Relaxed structures from a DFT study of an O vacancy holding one H in amorphous In-Ga-Zn oxide (In:Ga:Zn = 1:3:6)

They can include metastable forms and reference structures, such as a clean host or a free molecule. Learned potentials proposed many of the starting structures, and made any amorphous part.

A periodic cell (Ga21HIn7O83Zn42, charge +1), relaxed in r2SCAN:
154
Lattice="12.3828 0 0 0 12.3828 0 0 0 12.3828" pbc="T T T"
Zn 0.271 3.852 0.169
O 10.686 3.89 0.266
O 0.289 1.961 0.37
O 3.754 2.91 0.593
O 0.761 7.552 0.582
O 2.993 5.49 0.657
O 11.684 9.904 0.73
Ga 7.73 10.122 0.746
Ga 5.072 1.673 0.832
Ga 1.093 9.375 0.78
Zn 10.44 8.447 0.873
Zn 11.262 11.794 0.942
O 9.836 6.678 0.985
O 6.86 2.124 1.072
O 2.457 0.021 1.175
Ga 5.432 8.764 1.244
O 9.972 0.794 1.314
Zn 7.471 3.918 1.349
Zn 8.064 0.57 1.396
Zn 4.672 6.062 1.353
Ga 1.204 1.241 1.742
O 7.211 8.385 1.766
Zn 2.428 4.179 2.03
O 0.354 4.897 1.984
Zn 8.197 6.512 2.027
Zn 10.803 4.289 2.16
O 6.251 5.262 2.182
Ga 0.427 6.715 2.184
O 7.834 11.192 2.234
O 1.908 9.709 2.335
O 12.344 0.075 2.515
O 4.801 10.187 2.452
Zn 3.754 11.793 2.538
O 4.769 1.151 2.595
O 8.896 4.411 2.613
O 4.686 7.596 2.577
O 1.846 2.524 2.973
O 11.427 7.713 3.042
Zn 10.644 0.911 3.229
Zn 3.257 8.71 3.331
Zn 6.415 10.76 3.437
Zn 1.103 11.165 3.382
Zn 6.488 1.569 3.531
O 1.683 7.149 3.493
O 3.598 4.603 3.602
O 8.433 1.543 3.66
O 11.005 2.895 3.658
Zn 6.433 7.767 3.714
Zn 3.711 2.344 3.781
Ga 5.455 4.816 3.779
O 8.323 7.021 3.948
Ga 9.152 3.203 4.01
O 2.664 11.993 4.171
Ga 10.102 7.399 4.282
Zn 0.46 3.011 4.397
O 5.691 3.134 4.44
Zn 0.448 8.402 4.366
Zn 2.313 5.716 4.57
O 10.199 12.084 4.691
O 6.431 12.308 4.654
O 0.289 10.22 4.822
O 6.542 9.338 4.86
O 5.988 6.095 5.021
Zn 8.339 12.335 5.061
O 10.307 5.915 5.338
O 3.293 9.015 5.278
O 9.996 8.974 5.323
Ga 10.986 10.62 5.339
O 8.442 3.78 5.541
Ga 2.216 0.595 5.609
O 0.607 1.466 5.575
O 1.129 4.492 5.62
O 3.767 1.648 5.685
In 8.079 5.806 5.799
Zn 4.912 9.776 5.767
Zn 8.147 9.335 5.993
Zn 5.3 0.369 6.121
O 0.187 7.689 6.237
Zn 5.047 3.075 6.295
O 2.922 6.4 6.349
Zn 4.819 6.289 6.52
In 11.85 5.584 6.697
O 8.398 11.183 6.729
In 2.098 8.277 6.814
O 7.918 7.607 7.022
O 6.3 1.817 7.178
Zn 12.22 2.049 7.194
Zn 7.982 2.914 7.177
Ga 2.359 4.684 7.223
Zn 10.974 8.519 7.189
O 11.249 10.479 7.205
O 5.208 11.067 7.153
H 5.182 7.844 7.309
O 4.312 4.487 7.369
O 2.184 12.317 7.381
O 7.433 4.896 7.74
O 11.363 3.68 7.816
Zn 0.604 11.157 7.768
Zn 9.965 12.036 7.889
O 9.251 1.655 7.986
O 10.586 6.792 8.032
O 1.782 3.019 8.137
Zn 7.033 11.057 8.089
O 1.088 5.668 8.198
Ga 6.584 7.878 8.265
O 2.062 9.742 8.295
O 11.919 0.439 8.38
Zn 3.735 11.271 8.389
Ga 2.493 1.414 8.581
Zn 8.887 5.91 8.675
O 4.181 0.915 8.856
Zn 5.738 4.653 8.928
Ga 5.875 1.502 8.979
O 7.131 9.386 9.121
Ga 10.103 2.781 9.151
In 0.371 4.207 9.494
O 5.954 6.694 9.545
O 9.275 11.273 9.556
O 6.677 12.319 9.631
Zn 11.528 7.23 9.663
O 6.305 3.013 9.837
O 9.374 4.349 9.818
O 11.142 9.04 9.814
In 9.018 9.236 10.133
O 1.751 0.777 10.172
Ga 12.292 0.828 10.184
O 11.632 2.548 10.245
Zn 2.649 9.3 10.154
O 4.059 10.765 10.294
O 4.337 4.908 10.435
O 8.757 7.078 10.357
O 2.781 7.446 10.523
Ga 8.436 0.141 10.552
Ga 4.429 6.73 10.677
O 9.095 1.82 10.836
O 11.93 5.83 10.799
Zn 7.852 3.379 10.854
Zn 11.871 10.27 11.021
O 1.602 4.296 11.199
Ga 5.784 11.396 11.197
Zn 7.106 6.652 11.353
O 11.509 12.101 11.358
O 1.542 10.19 11.531
In 9.886 5.518 11.615
Zn 1.492 6.365 11.601
In 2.811 12.038 11.576
Ga 3.369 4.132 11.728
O 4.784 0.38 11.947
O 7.568 11.873 12.024
O 7.777 4.923 12.056
O 5.39 7.186 12.218
O 9.139 9.467 12.191
O 6.029 9.87 12.237
Zn 10.589 1.976 12.279

A periodic cell (Ga21HIn7O83Zn42, charge +1), relaxed in HSE06:
154
Lattice="12.3828 0 0 0 12.3828 0 0 0 12.3828" pbc="T T T"
Zn 0.266 3.85 0.156
O 10.684 3.889 0.263
O 0.288 1.963 0.374
O 3.761 2.919 0.589
O 3.003 5.493 0.646
O 0.767 7.551 0.591
O 11.683 9.901 0.735
Ga 7.715 10.123 0.745
Ga 5.058 1.668 0.844
Ga 1.089 9.37 0.784
Zn 10.418 8.457 0.856
Zn 11.278 11.806 0.941
O 9.819 6.689 0.958
O 6.841 2.114 1.121
O 2.448 0.026 1.164
O 9.972 0.796 1.313
Zn 7.464 3.915 1.344
Zn 4.681 6.08 1.343
Ga 5.434 8.777 1.252
Zn 8.07 0.563 1.378
Ga 1.205 1.246 1.743
O 7.207 8.393 1.769
Zn 2.44 4.185 2.031
O 0.363 4.896 1.971
Zn 8.212 6.495 2.038
Zn 10.814 4.261 2.157
O 6.247 5.258 2.183
Ga 0.43 6.708 2.184
O 7.829 11.192 2.222
O 1.909 9.717 2.327
O 4.8 10.194 2.449
O 12.345 0.084 2.514
Zn 3.732 11.789 2.541
O 4.755 1.138 2.595
O 8.901 4.406 2.605
O 4.684 7.607 2.567
O 1.848 2.525 2.971
O 11.421 7.672 3.053
Zn 10.634 0.911 3.231
Zn 3.251 8.712 3.33
Zn 6.414 10.764 3.43
Zn 1.092 11.163 3.386
Zn 6.489 1.574 3.523
O 1.68 7.147 3.49
O 3.595 4.623 3.6
O 8.441 1.553 3.678
O 11.003 2.901 3.666
Zn 6.436 7.768 3.707
Zn 3.711 2.332 3.78
Ga 5.448 4.816 3.773
Ga 9.152 3.212 4.01
O 8.327 7.011 3.952
O 2.645 11.997 4.178
Ga 10.1 7.384 4.295
Zn 0.467 3.009 4.4
O 5.671 3.135 4.428
Zn 0.43 8.386 4.363
Zn 2.314 5.727 4.584
O 6.437 12.312 4.645
O 10.199 12.071 4.686
O 0.27 10.203 4.805
O 6.54 9.338 4.851
O 5.987 6.087 5.016
Zn 8.342 12.343 5.065
O 3.297 9.01 5.284
O 9.998 8.966 5.321
Ga 10.981 10.613 5.336
O 10.303 5.921 5.369
O 8.43 3.794 5.529
Ga 2.216 0.599 5.616
O 0.618 1.48 5.59
O 1.128 4.501 5.631
O 3.769 1.636 5.682
In 8.071 5.808 5.802
Zn 4.92 9.764 5.778
Zn 8.145 9.331 5.982
Zn 5.314 0.366 6.117
O 0.202 7.683 6.238
Zn 5.038 3.064 6.289
O 2.919 6.409 6.368
Zn 4.815 6.282 6.51
In 11.855 5.583 6.707
O 8.396 11.178 6.728
In 2.101 8.282 6.805
O 7.911 7.603 7.013
O 6.301 1.821 7.178
Zn 12.226 2.048 7.211
Zn 7.988 2.922 7.17
Ga 2.353 4.686 7.228
Zn 10.981 8.51 7.163
O 11.255 10.476 7.196
O 5.211 11.067 7.155
H 5.186 7.846 7.318
O 4.303 4.484 7.359
O 2.185 12.325 7.388
O 7.444 4.905 7.737
O 11.375 3.688 7.825
Zn 0.608 11.157 7.769
Zn 9.966 12.026 7.894
O 9.268 1.672 7.979
O 10.597 6.794 8.031
Zn 7.04 11.05 8.102
O 1.786 3.02 8.151
O 1.085 5.66 8.201
Ga 6.597 7.867 8.268
O 2.059 9.73 8.286
O 11.925 0.435 8.391
Zn 3.745 11.287 8.393
Ga 2.49 1.415 8.591
Zn 8.901 5.907 8.679
O 4.179 0.93 8.853
Zn 5.728 4.651 8.921
Ga 5.874 1.504 8.972
Ga 10.12 2.786 9.147
O 7.149 9.371 9.118
In 0.374 4.216 9.499
O 5.953 6.688 9.539
O 9.254 11.272 9.554
O 6.668 12.325 9.633
Zn 11.511 7.23 9.668
O 6.31 3.013 9.821
O 9.387 4.346 9.819
O 11.126 9.04 9.845
In 9.017 9.236 10.138
Zn 2.646 9.305 10.149
O 1.755 0.768 10.178
Ga 12.299 0.832 10.189
O 11.644 2.55 10.237
O 4.052 10.777 10.299
O 4.339 4.91 10.441
O 8.765 7.076 10.356
Ga 8.426 0.142 10.547
O 2.799 7.452 10.526
Ga 4.438 6.728 10.679
O 9.096 1.813 10.829
Zn 7.862 3.381 10.825
O 11.925 5.827 10.8
Zn 11.874 10.27 11.04
O 1.604 4.301 11.196
Ga 5.776 11.409 11.206
Zn 7.113 6.639 11.347
O 11.513 12.106 11.356
O 1.544 10.186 11.539
In 9.888 5.509 11.617
Zn 1.514 6.371 11.61
In 2.808 12.034 11.579
Ga 3.368 4.136 11.726
O 4.772 0.384 11.952
O 7.784 4.91 12.049
O 7.557 11.879 12.015
O 5.401 7.192 12.208
O 9.12 9.478 12.185
O 6.018 9.881 12.242
Zn 10.588 1.974 12.276

A periodic cell (Ga21HIn7O83Zn42, net moment 1 μB), relaxed in r2SCAN:
154
Lattice="12.3828 0 0 0 12.3828 0 0 0 12.3828" pbc="T T T"
Zn 0.277 3.849 0.152
O 0.269 1.943 0.33
O 10.689 3.915 0.25
Zn 10.623 8.546 0.309
O 3.719 2.917 0.613
O 0.75 7.573 0.594
O 2.956 5.503 0.653
Ga 5.086 1.723 0.821
O 9.985 6.813 0.836
Ga 7.675 10.226 0.772
Zn 11.276 11.738 0.792
Ga 1.079 9.403 0.865
O 6.874 2.219 0.958
O 11.715 9.92 1.017
O 2.475 0.066 1.191
O 9.982 0.737 1.212
Zn 4.64 6.08 1.335
Ga 5.387 8.801 1.253
Zn 8.056 0.671 1.42
Zn 7.484 4.041 1.396
Ga 1.178 1.241 1.726
O 7.176 8.493 1.802
Zn 8.444 6.997 1.893
Zn 2.417 4.176 2.039
O 0.358 4.886 1.962
Zn 10.829 4.283 2.157
O 6.085 5.145 2.17
Ga 0.408 6.714 2.181
O 7.768 11.289 2.254
O 1.966 9.725 2.391
O 12.339 0.067 2.476
O 4.794 10.199 2.477
Zn 3.733 11.787 2.542
O 4.782 1.167 2.579
O 8.952 4.411 2.615
O 4.681 7.603 2.575
O 1.814 2.507 2.969
Zn 10.651 0.858 3.141
O 11.487 7.583 3.187
Zn 3.239 8.667 3.402
Zn 1.065 11.158 3.379
O 8.404 1.532 3.538
O 1.724 7.127 3.454
Zn 6.39 10.743 3.468
Zn 6.459 1.579 3.552
O 11.01 2.832 3.633
O 3.526 4.532 3.658
Zn 6.404 7.717 3.719
Zn 3.666 2.3 3.793
Ga 5.378 4.766 3.787
O 8.328 7.021 3.865
Ga 9.159 3.165 3.962
O 2.648 11.984 4.176
Ga 10.095 7.368 4.314
Zn 0.448 2.95 4.403
Zn 0.526 8.386 4.412
O 5.658 3.106 4.486
Zn 2.24 5.695 4.575
O 10.178 12.092 4.649
O 6.425 12.315 4.652
O 0.251 10.215 4.822
O 6.486 9.304 4.876
O 5.968 6.06 5.005
Zn 8.326 12.308 4.991
O 9.96 8.971 5.302
Ga 10.95 10.621 5.308
O 10.227 5.918 5.431
O 3.199 8.961 5.363
O 8.421 3.723 5.488
O 0.618 1.419 5.609
O 1.058 4.457 5.623
Ga 2.213 0.524 5.65
O 3.746 1.61 5.713
In 8.045 5.757 5.757
Zn 4.836 9.708 5.799
Zn 8.113 9.317 5.983
Zn 5.305 0.364 6.115
O 0.21 7.658 6.247
Zn 5.014 3.053 6.327
O 2.9 6.32 6.325
Zn 4.788 6.269 6.507
In 11.841 5.588 6.708
O 8.365 11.181 6.685
O 7.927 7.571 6.993
In 2.086 8.208 7.071
Zn 10.986 8.519 7.086
O 5.217 11.057 7.128
O 6.311 1.806 7.171
Zn 12.223 2.092 7.189
Zn 7.984 2.913 7.155
Ga 2.35 4.668 7.214
O 11.145 10.493 7.191
H 5.22 7.802 7.264
O 4.317 4.464 7.412
O 2.212 12.225 7.436
O 7.453 4.881 7.711
O 11.339 3.697 7.827
Zn 0.495 11.207 7.831
Zn 9.911 12.063 7.849
O 9.239 1.653 7.976
O 1.756 3.004 8.11
O 10.617 6.87 8.064
Zn 7.037 11.043 8.069
O 1.089 5.662 8.2
Ga 6.595 7.851 8.238
O 11.901 0.501 8.37
Zn 3.872 11.414 8.434
Ga 2.475 1.41 8.579
Zn 8.896 5.927 8.65
O 4.195 1.004 8.832
Zn 5.752 4.656 8.931
O 1.163 9.704 8.884
Ga 5.913 1.53 8.974
O 7.13 9.371 9.083
Ga 10.081 2.777 9.155
In 0.359 4.21 9.501
O 5.94 6.684 9.524
O 9.265 11.264 9.529
Zn 11.625 7.277 9.627
O 6.668 12.318 9.608
O 6.351 3.028 9.834
O 9.359 4.353 9.806
Zn 2.666 9.308 10.138
O 1.768 0.826 10.187
Ga 12.299 0.842 10.192
In 8.994 9.242 10.155
O 11.612 2.548 10.251
O 8.705 7.083 10.31
O 4.052 10.793 10.254
Ga 8.431 0.128 10.544
O 4.38 4.903 10.481
O 2.788 7.445 10.532
O 11.072 8.82 10.545
Zn 12.353 10.232 10.541
Ga 4.431 6.733 10.677
O 9.101 1.809 10.812
O 11.954 5.82 10.774
Zn 7.848 3.369 10.938
O 1.612 4.272 11.182
Ga 5.769 11.446 11.202
O 11.684 11.905 11.231
Zn 7.092 6.648 11.334
In 9.905 5.537 11.564
Zn 1.488 6.383 11.621
In 2.797 12.053 11.6
Ga 3.364 4.139 11.74
O 1.701 10.174 11.672
O 4.763 0.438 11.915
O 7.528 11.932 12.02
O 7.806 4.965 12.061
O 5.395 7.217 12.217
O 8.997 9.509 12.188
Zn 10.573 2.017 12.279
O 5.966 9.935 12.265

A periodic cell (Ga21HIn7O83Zn42, net moment 1 μB), relaxed in HSE06:
154
Lattice="12.3828 0 0 0 12.3828 0 0 0 12.3828" pbc="T T T"
Zn 0.269 3.846 0.138
O 10.684 3.912 0.248
O 0.266 1.944 0.332
Zn 10.61 8.561 0.289
O 3.72 2.923 0.604
O 2.967 5.503 0.643
O 0.756 7.572 0.603
Ga 5.067 1.715 0.837
O 9.967 6.826 0.808
Ga 7.662 10.231 0.766
Zn 11.291 11.746 0.798
Ga 1.07 9.4 0.873
O 6.848 2.199 1.029
O 11.71 9.918 1.016
O 2.467 0.071 1.184
O 9.983 0.74 1.217
Zn 4.651 6.094 1.322
Ga 5.39 8.814 1.259
Zn 8.062 0.661 1.414
Zn 7.478 4.036 1.387
Ga 1.177 1.244 1.725
O 7.173 8.502 1.805
O 0.364 4.881 1.947
Zn 8.459 7.024 1.901
Zn 2.428 4.173 2.033
Zn 10.833 4.256 2.156
O 6.074 5.133 2.163
Ga 0.409 6.703 2.179
O 7.764 11.285 2.244
O 1.955 9.724 2.395
O 12.341 0.074 2.476
O 4.789 10.205 2.469
O 4.757 1.158 2.585
O 8.952 4.392 2.608
O 4.684 7.612 2.563
Zn 3.712 11.786 2.551
O 1.81 2.506 2.965
Zn 10.646 0.856 3.145
O 11.475 7.541 3.189
Zn 3.234 8.664 3.392
Zn 1.056 11.158 3.387
Zn 6.454 1.58 3.539
O 1.716 7.118 3.452
Zn 6.386 10.742 3.459
O 8.406 1.531 3.566
O 11.005 2.834 3.641
O 3.527 4.534 3.653
Zn 6.406 7.715 3.719
Zn 3.663 2.299 3.794
Ga 5.377 4.76 3.778
O 8.338 7.014 3.869
Ga 9.155 3.164 3.963
O 2.632 11.98 4.192
Ga 10.098 7.354 4.332
Zn 0.449 2.946 4.404
Zn 0.505 8.372 4.397
O 5.652 3.107 4.479
Zn 2.239 5.689 4.576
O 10.174 12.077 4.64
O 6.422 12.313 4.641
O 0.23 10.196 4.804
O 6.49 9.303 4.868
O 5.973 6.049 4.995
Zn 8.324 12.317 4.994
O 9.968 8.962 5.306
Ga 10.944 10.617 5.303
O 3.226 8.946 5.354
O 8.422 3.737 5.483
O 10.227 5.923 5.462
O 0.627 1.432 5.621
O 1.055 4.459 5.632
Ga 2.214 0.533 5.658
O 3.749 1.604 5.708
In 8.043 5.757 5.759
Zn 4.854 9.7 5.815
Zn 8.117 9.312 5.974
Zn 5.316 0.362 6.11
O 0.229 7.649 6.242
Zn 5.013 3.04 6.321
O 2.906 6.307 6.323
Zn 4.793 6.252 6.496
In 11.849 5.593 6.719
O 8.361 11.179 6.684
O 7.914 7.566 6.981
In 2.111 8.194 7.032
Zn 7.992 2.92 7.15
Zn 11.017 8.525 7.073
O 5.218 11.06 7.135
O 6.317 1.807 7.173
Zn 12.242 2.096 7.208
Ga 2.346 4.662 7.213
O 11.152 10.505 7.179
H 5.213 7.804 7.275
O 4.312 4.455 7.403
O 2.215 12.24 7.44
O 7.464 4.89 7.708
O 11.354 3.71 7.836
Zn 0.497 11.219 7.837
Zn 9.911 12.059 7.852
O 9.256 1.669 7.972
O 1.76 3.002 8.121
O 10.634 6.883 8.065
Zn 7.044 11.039 8.08
O 1.094 5.649 8.199
Ga 6.604 7.839 8.24
O 11.909 0.511 8.387
Zn 3.879 11.431 8.441
Ga 2.473 1.41 8.592
Zn 8.915 5.927 8.648
O 4.195 1.019 8.832
Zn 5.739 4.653 8.924
O 1.143 9.748 8.925
Ga 5.912 1.531 8.969
Ga 10.105 2.781 9.148
O 7.142 9.357 9.075
In 0.362 4.224 9.505
O 5.937 6.679 9.518
O 9.241 11.261 9.526
O 6.66 12.324 9.612
Zn 11.599 7.283 9.65
O 6.35 3.029 9.822
O 9.377 4.351 9.803
Zn 2.644 9.314 10.145
O 1.775 0.818 10.198
Ga 12.31 0.852 10.202
O 11.627 2.556 10.247
In 8.982 9.243 10.16
O 8.711 7.081 10.301
O 4.047 10.802 10.26
Ga 8.425 0.13 10.541
O 4.376 4.909 10.483
O 2.803 7.453 10.539
O 11.051 8.835 10.546
Zn 12.346 10.244 10.555
Ga 4.437 6.734 10.678
O 9.105 1.802 10.806
O 11.947 5.818 10.775
Zn 7.868 3.379 10.887
O 1.611 4.279 11.179
Ga 5.76 11.455 11.21
O 11.676 11.923 11.234
Zn 7.098 6.63 11.32
In 9.905 5.529 11.57
Zn 1.509 6.39 11.633
In 2.796 12.045 11.607
Ga 3.36 4.142 11.735
O 1.701 10.178 11.694
O 4.753 0.437 11.925
O 7.813 4.947 12.047
O 7.521 11.935 12.012
O 5.407 7.221 12.205
O 8.971 9.505 12.179
Zn 10.571 2.013 12.278
O 5.957 9.944 12.267

A periodic cell (Ga21HIn7O83Zn42, charge -1), relaxed in r2SCAN:
154
Lattice="12.3828 0 0 0 12.3828 0 0 0 12.3828" pbc="T T T"
Zn 0.258 3.845 0.153
O 10.677 3.9 0.248
O 0.263 1.954 0.351
O 3.764 2.916 0.55
O 0.688 7.553 0.624
O 2.979 5.482 0.68
O 11.685 9.91 0.732
Ga 7.735 10.126 0.731
Ga 5.06 1.669 0.826
Zn 10.452 8.444 0.82
Ga 1.103 9.361 0.79
Zn 11.247 11.798 0.908
O 9.867 6.675 0.979
O 6.843 2.116 1.118
O 2.447 0.015 1.155
Ga 5.441 8.749 1.222
O 9.958 0.796 1.287
Zn 7.458 3.923 1.288
Zn 4.679 6.076 1.316
Zn 8.052 0.56 1.387
Ga 1.186 1.227 1.716
O 7.227 8.38 1.764
Zn 2.405 4.159 2.003
O 0.343 4.905 1.979
Zn 8.225 6.497 2.02
Zn 10.797 4.315 2.14
O 6.248 5.25 2.142
Ga 0.436 6.722 2.243
O 7.823 11.185 2.225
O 1.959 9.681 2.332
O 12.327 0.061 2.487
O 4.811 10.18 2.453
Zn 3.745 11.781 2.531
O 4.743 1.154 2.587
O 8.883 4.407 2.574
O 4.699 7.596 2.559
O 1.818 2.514 2.937
O 11.491 7.719 3.121
Zn 10.625 0.903 3.21
Zn 1.081 11.132 3.335
Zn 3.324 8.732 3.416
Zn 6.487 1.576 3.508
O 3.625 4.521 3.546
O 1.737 7.118 3.512
Zn 6.411 10.741 3.461
O 8.445 1.535 3.644
O 10.994 2.892 3.612
Zn 3.707 2.376 3.747
Zn 6.502 7.789 3.678
Ga 5.469 4.828 3.76
O 8.387 7.004 3.937
Ga 9.145 3.203 3.98
O 2.635 11.949 4.147
Ga 10.152 7.387 4.319
Zn 0.438 3.028 4.373
O 5.761 3.159 4.438
Zn 0.584 8.366 4.494
Zn 2.372 5.657 4.557
O 10.182 12.042 4.643
O 6.435 12.319 4.624
O 0.281 10.2 4.777
O 6.011 6.14 4.943
O 6.639 9.338 4.861
Zn 8.331 12.312 5.055
Ga 11 10.609 5.326
O 10.369 5.897 5.353
O 3.447 8.778 5.406
O 10.049 8.947 5.371
O 0.583 1.461 5.52
O 8.476 3.782 5.523
Ga 2.203 0.6 5.558
O 3.773 1.629 5.599
O 1.129 4.467 5.594
In 8.068 5.798 5.793
Zn 5.266 0.327 6.079
Zn 8.211 9.287 6.065
Zn 5.1 9.503 6.059
Zn 5.068 3.063 6.257
O 3.12 6.179 6.263
Zn 4.865 6.96 6.309
O 0.348 7.711 6.35
In 11.929 5.6 6.698
O 8.393 11.186 6.729
O 6.312 1.758 7.143
O 8.037 7.534 7.094
In 2.262 8.074 7.125
Zn 12.303 2.084 7.184
Zn 7.954 2.927 7.165
Ga 2.477 4.62 7.218
Zn 11.085 8.55 7.231
O 11.244 10.523 7.191
O 5.178 11.084 7.165
O 2.175 0.004 7.333
O 4.242 4.115 7.566
O 7.437 4.855 7.72
O 11.388 3.711 7.801
Zn 0.585 11.215 7.81
Zn 9.953 12.063 7.879
O 9.248 1.684 7.976
O 10.676 6.805 8.037
Ga 6.4 7.927 8.041
O 1.688 2.961 8.116
Zn 7.006 11.07 8.085
O 1.205 5.641 8.171
O 11.897 0.484 8.376
O 1.953 9.935 8.383
Zn 3.659 11.232 8.368
H 3.378 7.796 8.479
Ga 2.506 1.418 8.575
Zn 8.862 6.013 8.604
Zn 5.671 4.698 8.84
O 4.168 0.884 8.896
Ga 5.847 1.523 8.94
O 7.127 9.353 9.022
Ga 10.131 2.84 9.084
In 0.403 4.233 9.479
O 5.944 6.753 9.493
O 9.254 11.296 9.545
O 6.666 12.345 9.626
Zn 11.492 7.255 9.717
O 6.263 3.039 9.802
O 9.381 4.396 9.761
O 11.114 9.068 9.807
In 8.969 9.246 10.082
Zn 2.603 9.281 10.114
O 1.742 0.784 10.171
Ga 12.285 0.864 10.178
O 11.621 2.587 10.236
O 4.072 10.754 10.305
O 4.324 4.985 10.432
O 8.801 7.083 10.353
Ga 8.414 0.171 10.533
Ga 4.424 6.816 10.623
Zn 7.846 3.425 10.733
O 9.07 1.848 10.828
O 11.951 5.836 10.802
O 2.789 7.547 10.859
Zn 11.892 10.285 11.002
O 1.607 4.285 11.204
Zn 7.091 6.648 11.25
Ga 5.769 11.394 11.174
O 11.495 12.115 11.331
O 1.521 10.196 11.545
In 9.879 5.522 11.586
In 2.81 12.018 11.551
Ga 3.387 4.17 11.712
Zn 1.487 6.354 11.69
O 4.78 0.364 11.962
O 7.776 4.926 12.005
O 7.567 11.881 12.012
Zn 10.55 1.99 12.249
O 5.421 7.192 12.196
O 9.131 9.465 12.156
O 6.041 9.874 12.232

A periodic cell (Ga21HIn7O83Zn42, charge -1), relaxed in HSE06:
154
Lattice="12.3828 0 0 0 12.3828 0 0 0 12.3828" pbc="T T T"
Zn 0.249 3.842 0.135
O 10.671 3.896 0.245
O 0.262 1.956 0.354
O 3.768 2.921 0.549
O 0.704 7.552 0.63
O 2.99 5.482 0.67
O 11.685 9.906 0.734
Ga 7.72 10.129 0.73
Ga 5.051 1.667 0.835
Zn 10.429 8.456 0.803
Ga 1.099 9.358 0.796
Zn 11.263 11.808 0.906
O 9.856 6.683 0.954
O 2.44 0.02 1.146
O 6.83 2.112 1.141
Ga 5.444 8.76 1.233
O 9.957 0.793 1.288
Zn 7.452 3.923 1.287
Zn 4.688 6.09 1.309
Zn 8.054 0.556 1.373
Ga 1.186 1.231 1.717
O 7.224 8.387 1.769
Zn 2.415 4.165 2.003
O 0.349 4.904 1.964
Zn 8.245 6.488 2.031
Zn 10.806 4.288 2.136
O 6.242 5.245 2.146
Ga 0.436 6.716 2.238
O 7.815 11.187 2.216
O 1.956 9.689 2.329
O 12.328 0.07 2.485
O 4.808 10.186 2.453
Zn 3.729 11.782 2.535
O 4.736 1.148 2.587
O 8.889 4.403 2.568
O 4.697 7.605 2.552
O 1.818 2.515 2.934
O 11.482 7.681 3.129
Zn 10.615 0.901 3.211
Zn 1.071 11.133 3.34
Zn 3.319 8.735 3.41
Zn 6.485 1.58 3.513
O 3.622 4.531 3.546
O 1.729 7.115 3.507
Zn 6.411 10.741 3.458
O 10.989 2.895 3.619
O 8.447 1.545 3.657
Zn 3.709 2.374 3.745
Zn 6.504 7.785 3.678
Ga 5.464 4.826 3.758
O 8.391 6.994 3.943
Ga 9.143 3.211 3.979
O 2.617 11.958 4.152
Ga 10.15 7.373 4.334
Zn 0.441 3.026 4.375
O 5.74 3.159 4.433
Zn 0.564 8.351 4.489
Zn 2.367 5.662 4.562
O 10.178 12.034 4.641
O 6.438 12.32 4.62
O 0.255 10.184 4.755
O 6.012 6.131 4.94
O 6.634 9.335 4.857
Zn 8.332 12.318 5.062
Ga 10.99 10.604 5.323
O 10.37 5.901 5.379
O 3.441 8.794 5.403
O 10.048 8.941 5.37
O 0.592 1.475 5.533
O 8.463 3.796 5.511
Ga 2.203 0.609 5.562
O 3.776 1.619 5.596
O 1.121 4.474 5.602
In 8.059 5.799 5.798
Zn 5.279 0.32 6.082
Zn 8.206 9.282 6.055
Zn 5.097 9.502 6.058
Zn 5.055 3.047 6.261
O 3.103 6.19 6.265
Zn 4.863 6.925 6.317
O 0.363 7.71 6.353
In 11.932 5.601 6.707
O 8.392 11.18 6.731
O 6.313 1.762 7.145
O 8.036 7.529 7.085
In 2.272 8.1 7.104
Zn 12.317 2.086 7.203
Zn 7.961 2.934 7.16
Ga 2.467 4.633 7.218
Zn 11.095 8.545 7.209
O 11.251 10.523 7.182
O 5.182 11.08 7.17
O 2.174 0.017 7.335
O 4.239 4.143 7.542
O 7.448 4.863 7.717
O 11.4 3.718 7.81
Zn 0.59 11.22 7.806
Zn 9.954 12.056 7.888
O 9.262 1.7 7.974
O 10.684 6.81 8.033
O 1.698 2.963 8.132
Ga 6.414 7.919 8.051
Zn 7.01 11.057 8.097
O 1.194 5.632 8.174
O 11.906 0.485 8.388
H 3.378 7.81 8.448
O 1.961 9.945 8.381
Zn 3.662 11.24 8.371
Ga 2.503 1.417 8.585
Zn 8.873 6.011 8.607
Zn 5.666 4.689 8.837
O 4.169 0.895 8.888
Ga 5.849 1.518 8.936
O 7.151 9.339 9.025
Ga 10.148 2.846 9.081
In 0.407 4.238 9.482
O 5.943 6.747 9.493
O 9.242 11.294 9.548
O 6.66 12.345 9.63
Zn 11.475 7.248 9.717
O 6.276 3.033 9.785
O 9.39 4.39 9.764
O 11.104 9.064 9.839
In 8.975 9.245 10.09
Zn 2.612 9.288 10.113
O 1.748 0.776 10.179
Ga 12.294 0.869 10.184
O 11.632 2.588 10.23
O 4.069 10.768 10.315
O 4.339 4.975 10.448
O 8.814 7.08 10.355
Ga 8.406 0.168 10.532
Ga 4.435 6.802 10.632
Zn 7.856 3.419 10.72
O 9.069 1.836 10.829
O 11.945 5.83 10.804
O 2.799 7.535 10.816
Zn 11.902 10.283 11.018
O 1.609 4.291 11.2
Zn 7.098 6.635 11.244
Ga 5.761 11.405 11.185
O 11.507 12.116 11.33
In 9.878 5.511 11.587
O 1.53 10.19 11.555
In 2.809 12.016 11.557
Ga 3.384 4.168 11.713
Zn 1.505 6.363 11.689
O 4.77 0.371 11.966
O 7.782 4.914 11.999
O 7.554 11.883 12.006
Zn 10.547 1.986 12.249
O 5.429 7.199 12.191
O 9.11 9.474 12.152
O 6.029 9.885 12.242
